Relaxed surfaces of ZrAl12 (R-3)

Miller indices refer to the conventional cell with roughly a = 10.3 Å, c = 7.0 Å. A slab's termination, or an adsorbate's site, needn't be the most stable one. Unless it was free, the lattice is the bulk crystal's, which may come from another functional.

A (4-3-11) slab (48 Al and 4 Zr atoms), relaxed in RPBE:
52
Lattice="7.6868 0 0 2.7531 12.3618 0 0 0 22.1769" pbc="T T F"
Al 4.328 3.878 7.407
Al 6.517 5.826 7.434
Al 4.889 1.015 7.498
Al 1.67 4.801 7.464
Al 3.762 6.698 7.476
Al 8.766 7.724 7.507
Al 5.986 8.566 7.513
Al 7.602 0.054 7.59
Al 2.124 1.958 7.611
Zr 7.064 2.976 7.604
Al 3.301 9.613 7.602
Al 8.146 10.512 7.57
Al 5.459 11.515 7.564
Al 2.816 3.528 9.838
Al 5.013 5.338 9.754
Al 2.183 6.357 9.834
Al 3.258 0.655 9.926
Al 0.516 1.619 9.934
Al 5.499 2.457 9.95
Al 7.719 4.475 9.92
Al 7.175 7.277 9.856
Al 4.274 8.153 9.932
Al 3.734 11.141 9.945
Al 9.261 9.183 9.968
Zr 6.426 10.075 10.018
Al 8.71 11.961 9.965
Al 1.643 0.394 12.227
Al 6.626 1.232 12.243
Al 1.184 3.251 12.212
Al 6.161 4.071 12.232
Zr 3.469 5.138 12.159
Al 8.321 6.029 12.209
Al 5.62 7.059 12.245
Al 3.884 2.195 12.251
Al 2.72 7.935 12.321
Al 7.712 8.855 12.343
Al 9.863 10.737 12.257
Al 7.079 11.685 12.339
Al 4.881 9.874 12.422
Al 5.017 0.892 14.566
Al 7.226 2.796 14.587
Al 4.435 3.697 14.613
Al 1.749 4.7 14.607
Al 6.594 5.599 14.574
Zr 2.831 12.236 14.573
Al 2.252 1.835 14.679
Al 3.909 6.646 14.664
Al 8.816 7.488 14.669
Al 6.133 8.514 14.701
Al 3.378 9.386 14.743
Al 8.225 10.411 14.713
Al 5.567 11.334 14.77

A (4-3-11) slab with N added as an adsorbate (48 Al, 1 N and 4 Zr atoms), relaxed in RPBE with the first 26 atoms held:
53
Lattice="7.6868 0 0 2.7531 12.3618 0 0 0 22.1769" pbc="T T F"
Al 4.889 1.015 6.248
Al 4.328 3.878 6.157
Al 1.67 4.801 6.214
Al 6.517 5.826 6.184
Al 3.762 6.698 6.226
Al 7.602 0.054 6.34
Al 8.766 7.724 6.257
Al 5.986 8.566 6.263
Al 8.146 10.512 6.32
Al 5.459 11.515 6.314
Al 2.124 1.958 6.361
Zr 7.064 2.976 6.354
Al 3.301 9.613 6.352
Al 5.013 5.338 8.504
Al 2.816 3.528 8.588
Al 2.183 6.357 8.584
Al 7.175 7.277 8.606
Al 3.258 0.655 8.676
Al 0.516 1.619 8.684
Al 5.499 2.457 8.7
Al 7.719 4.475 8.67
Al 4.274 8.153 8.682
Al 9.261 9.183 8.718
Al 3.734 11.141 8.695
Al 8.71 11.961 8.715
Zr 6.426 10.075 8.768
Al 1.204 3.235 10.947
Zr 3.467 5.132 10.93
Al 8.291 6.059 10.939
Al 1.6 0.41 10.98
Al 6.557 1.218 11.033
Al 3.878 2.193 10.993
Al 6.174 4.043 11
Al 5.615 7.067 10.997
Al 9.827 10.752 11.007
Al 2.714 7.943 11.072
Al 7.688 8.869 11.111
Al 7.039 11.72 11.131
Al 4.85 9.878 11.184
Al 1.601 4.855 13.236
Al 7.344 2.823 13.338
Al 4.534 3.821 13.342
Zr 2.815 12.197 13.339
Al 6.555 5.622 13.354
Al 3.863 6.654 13.407
Al 8.745 7.578 13.431
Al 5.073 0.811 13.498
Al 6.079 8.466 13.469
Al 3.321 9.359 13.511
Al 8.163 10.401 13.523
Al 2.16 1.649 13.576
Al 5.508 11.176 13.574
N 3.882 2.176 13.91

A (4-3-11) slab with N added as an adsorbate (48 Al, 1 N and 4 Zr atoms), relaxed in RPBE with the first 26 atoms held:
53
Lattice="7.6868 0 0 2.7531 12.3618 0 0 0 22.1769" pbc="T T F"
Al 4.889 1.015 6.248
Al 4.328 3.878 6.157
Al 1.67 4.801 6.214
Al 6.517 5.826 6.184
Al 3.762 6.698 6.226
Al 7.602 0.054 6.34
Al 8.766 7.724 6.257
Al 5.986 8.566 6.263
Al 8.146 10.512 6.32
Al 5.459 11.515 6.314
Al 2.124 1.958 6.361
Zr 7.064 2.976 6.354
Al 3.301 9.613 6.352
Al 5.013 5.338 8.504
Al 2.816 3.528 8.588
Al 2.183 6.357 8.584
Al 7.175 7.277 8.606
Al 3.258 0.655 8.676
Al 0.516 1.619 8.684
Al 5.499 2.457 8.7
Al 7.719 4.475 8.67
Al 4.274 8.153 8.682
Al 9.261 9.183 8.718
Al 3.734 11.141 8.695
Al 8.71 11.961 8.715
Zr 6.426 10.075 8.768
Al 1.154 3.244 10.942
Al 1.626 0.386 10.951
Al 6.616 1.261 11.02
Al 3.879 2.2 10.963
Al 6.156 4.09 10.995
Zr 3.442 5.148 10.959
Al 8.308 6.047 10.95
Al 5.646 7.028 10.976
Al 2.712 7.964 11.032
Al 9.861 10.765 11.017
Al 7.697 8.885 11.086
Al 7.079 11.699 11.099
Al 4.891 9.897 11.223
Al 4.545 3.628 13.319
Al 1.602 4.639 13.331
Al 6.761 5.665 13.305
Al 4.088 6.846 13.32
Zr 2.85 12.243 13.319
Al 5.026 0.876 13.359
Al 2.244 1.789 13.364
Al 7.219 2.78 13.393
Al 8.758 7.658 13.353
N 3.405 5.115 13.454
Al 6.164 8.595 13.504
Al 8.244 10.459 13.509
Al 3.382 9.446 13.557
Al 5.6 11.359 13.567

A (0001) slab (48 Al and 4 Zr atoms), relaxed in RPBE:
52
Lattice="10.4782 0 0 5.2391 9.0744 0 0 0 22.1655" pbc="T T F"
Al 11.762 4.936 7.4
Al 8.872 5.495 7.4
Al 10.801 7.719 7.4
Al 7.615 0.698 7.542
Al 4.892 1.426 7.546
Al 2.036 2.13 7.542
Al 9.697 2.839 7.461
Al 6.797 3.524 7.546
Al 4.028 4.124 7.546
Al 6.066 6.246 7.542
Al 13.65 6.979 7.461
Al 8.088 8.332 7.461
Zr 0 0 7.576
Al 1.63 0.445 9.914
Al 9.278 1.19 9.914
Al 6.452 1.882 9.922
Al 3.643 2.546 9.922
Al 11.343 3.253 9.914
Al 8.476 3.928 9.871
Al 5.622 4.646 9.922
Al 13.317 5.377 9.871
Zr 10.478 6.05 9.859
Al 7.624 6.699 9.914
Al 4.809 7.44 9.914
Al 12.468 8.197 9.914
Al 9.642 8.844 9.871
Al 10.095 4.428 12.244
Al 12.074 6.529 12.244
Al 9.265 7.192 12.244
Al 6.076 0.23 12.295
Al 3.25 0.877 12.252
Al 10.908 1.634 12.252
Al 8.094 2.376 12.252
Zr 5.239 3.025 12.306
Al 2.4 3.698 12.295
Al 7.241 5.147 12.295
Al 4.374 5.821 12.252
Al 6.44 7.885 12.252
Al 14.087 8.63 12.252
Zr 0 0 14.589
Al 9.651 2.828 14.623
Al 11.689 4.95 14.619
Al 8.92 5.55 14.619
Al 13.681 6.944 14.623
Al 10.825 7.648 14.619
Al 8.102 8.376 14.623
Al 7.629 0.743 14.705
Al 2.068 2.096 14.705
Al 6.02 6.236 14.705
Al 4.916 1.356 14.765
Al 6.846 3.58 14.765
Al 3.955 4.139 14.765

A (0001) slab with N added as an adsorbate (48 Al, 1 N and 4 Zr atoms), relaxed in RPBE with the first 26 atoms held:
53
Lattice="10.4782 0 0 5.2391 9.0744 0 0 0 22.1655" pbc="T T F"
Al 9.697 2.839 6.211
Al 11.762 4.936 6.15
Al 8.872 5.495 6.15
Al 13.65 6.979 6.211
Al 10.801 7.719 6.15
Al 8.088 8.332 6.211
Zr 0 0 6.326
Al 7.615 0.698 6.292
Al 4.892 1.426 6.296
Al 2.036 2.13 6.292
Al 6.797 3.524 6.296
Al 4.028 4.124 6.296
Al 6.066 6.246 6.292
Al 8.476 3.928 8.621
Al 13.317 5.377 8.621
Zr 10.478 6.05 8.609
Al 9.642 8.844 8.621
Al 1.63 0.445 8.664
Al 9.278 1.19 8.664
Al 6.452 1.882 8.672
Al 3.643 2.546 8.672
Al 11.343 3.253 8.664
Al 5.622 4.646 8.672
Al 7.624 6.699 8.664
Al 4.809 7.44 8.664
Al 12.468 8.197 8.664
Al 6.087 0.217 10.979
Al 3.26 0.865 10.975
Al 10.893 1.627 10.982
Al 8.1 2.391 10.975
Al 2.383 3.694 10.979
Al 10.08 4.428 11.007
Al 7.247 5.163 10.979
Al 4.358 5.819 10.975
Al 12.082 6.516 11.007
Al 9.273 7.205 11.007
Al 6.441 7.902 10.982
Al 14.101 8.62 10.982
Zr 5.239 3.025 11.134
Zr 0 0 13.329
Al 7.697 0.624 13.307
Al 1.931 2.097 13.307
Al 6.09 6.354 13.307
Al 4.932 1.184 13.418
Al 9.622 2.815 13.363
Al 6.987 3.679 13.418
Al 3.798 4.211 13.418
Al 11.623 4.929 13.394
Al 8.935 5.619 13.394
Al 13.708 6.925 13.363
Al 10.876 7.601 13.394
Al 8.105 8.409 13.363
N 5.239 3.025 13.665

A (0001) slab with N added as an adsorbate (48 Al, 1 N and 4 Zr atoms), relaxed in RPBE with the first 26 atoms held:
53
Lattice="10.4782 0 0 5.2391 9.0744 0 0 0 22.1655" pbc="T T F"
Al 9.697 2.839 6.211
Al 11.762 4.936 6.15
Al 8.872 5.495 6.15
Al 13.65 6.979 6.211
Al 10.801 7.719 6.15
Al 8.088 8.332 6.211
Zr 0 0 6.326
Al 7.615 0.698 6.292
Al 4.892 1.426 6.296
Al 2.036 2.13 6.292
Al 6.797 3.524 6.296
Al 4.028 4.124 6.296
Al 6.066 6.246 6.292
Al 8.476 3.928 8.621
Al 13.317 5.377 8.621
Zr 10.478 6.05 8.609
Al 9.642 8.844 8.621
Al 1.63 0.445 8.664
Al 9.278 1.19 8.664
Al 6.452 1.882 8.672
Al 3.643 2.546 8.672
Al 11.343 3.253 8.664
Al 5.622 4.646 8.672
Al 7.624 6.699 8.664
Al 4.809 7.44 8.664
Al 12.468 8.197 8.664
Al 5.975 0.1 10.991
Al 3.269 0.877 11.025
Al 10.969 1.677 11.026
Al 8.218 2.338 11.044
Al 2.466 3.644 11.048
Al 10.096 4.467 11.036
Al 4.37 5.759 10.979
Al 12.09 6.463 10.969
Al 9.191 7.159 11.035
Al 6.361 7.955 11.033
Al 14.031 8.58 10.973
Zr 5.358 2.936 11.07
Al 7.191 5.192 11.104
Zr 10.241 0.16 13.333
Al 7.395 0.79 13.29
Al 11.668 5.022 13.343
Al 13.573 7.008 13.307
Al 5.83 6.434 13.405
Al 10.702 7.704 13.428
Al 7.9 8.467 13.419
Al 4.679 1.408 13.525
Al 1.889 2.185 13.517
Al 3.901 4.163 13.48
Al 8.794 5.724 13.531
Al 6.662 3.773 13.563
Al 9.588 2.929 13.667
N 8.327 4.107 14.321
